Relaxed structures: Si0.1875Ge0.8125/Si0.53125Ge0.46875 on Si0.5Ge0.5(001)

Each layer is strained to the substrate's lattice, and an alloy is one quasirandom cell.

A superlattice of the two layers (Ge60Si36), relaxed in r2SCAN:
96
Lattice="7.8362 0 0 0 7.8362 0 0 0 33.499" pbc="T T T"
Ge 3.939 0.023 0.74
Ge 0.005 3.942 0.679
Ge 3.914 3.893 0.71
Ge 7.817 7.811 0.711
Ge 1.947 3.889 2.136
Ge 5.889 3.945 2.125
Si 5.888 7.81 2.129
Ge 1.948 0.027 2.15
Ge 5.896 1.933 3.506
Si 1.939 1.965 3.546
Ge 1.95 5.87 3.544
Si 5.886 5.902 3.508
Ge 3.901 1.962 4.904
Ge 3.955 5.876 4.913
Ge 0.015 1.961 4.967
Ge 7.799 5.876 4.959
Ge 3.919 0.002 6.336
Si 7.834 7.835 6.337
Ge 3.95 3.917 6.355
Si 7.806 3.92 6.356
Ge 5.906 0.005 7.737
Ge 1.93 3.922 7.739
Si 5.906 3.914 7.737
Ge 1.929 7.832 7.737
Ge 5.889 1.987 9.145
Ge 5.888 5.849 9.145
Ge 1.947 1.955 9.179
Ge 1.948 5.881 9.178
Ge 3.934 1.959 10.584
Ge 7.82 1.959 10.612
Ge 3.925 5.877 10.583
Ge 7.829 5.876 10.613
Ge 3.921 3.918 12.015
Ge 7.833 3.917 12.043
Ge 3.955 7.834 12.027
Ge 7.799 0 12.054
Ge 1.969 0.027 13.442
Ge 1.97 3.891 13.459
Ge 5.866 3.945 13.469
Si 5.867 7.811 13.464
Ge 5.861 1.93 14.848
Si 5.865 5.906 14.848
Si 1.974 1.953 14.851
Ge 1.968 5.882 14.852
Ge 0.029 1.953 16.228
Ge 7.81 5.885 16.24
Ge 3.887 1.95 16.29
Ge 3.942 5.887 16.279
Ge 0.024 0.006 17.678
Ge 0.018 3.913 17.663
Si 3.9 3.924 17.654
Si 3.895 7.831 17.68
Si 1.991 3.924 19.029
Ge 5.85 0.006 19.07
Ge 5.843 3.911 19.055
Si 1.986 7.829 19.054
Si 1.996 1.966 20.369
Si 5.843 1.964 20.445
Si 1.95 5.869 20.38
Si 5.888 5.871 20.434
Ge 0.02 1.987 21.75
Si 0.015 5.849 21.741
Si 3.899 1.962 21.778
Ge 3.903 5.875 21.787
Si 3.887 0.03 23.138
Si 0.031 3.948 23.135
Si 3.888 3.889 23.139
Ge 0.032 7.804 23.134
Si 1.988 0 24.513
Ge 5.846 0.002 24.515
Si 1.963 3.919 24.49
Ge 5.874 3.918 24.491
Ge 1.94 1.965 25.882
Ge 5.896 1.966 25.946
Ge 2.002 5.872 25.882
Ge 5.834 5.871 25.945
Si 0.019 1.961 27.299
Ge 3.898 1.966 27.35
Ge 0.02 5.876 27.298
Si 3.896 5.87 27.348
Ge 0.034 0.032 28.699
Ge 0.037 3.887 28.705
Si 3.883 3.947 28.712
Si 3.885 7.807 28.695
Si 1.989 0.001 30.088
Si 1.986 3.916 30.106
Ge 5.849 3.921 30.085
Ge 5.848 7.833 30.077
Si 2.003 1.95 31.436
Si 1.94 5.885 31.425
Si 5.836 1.956 31.453
Si 5.897 5.879 31.464
Ge 7.834 1.95 32.775
Si 3.922 1.951 32.818
Si 0.011 5.885 32.788
Ge 3.909 5.884 32.807
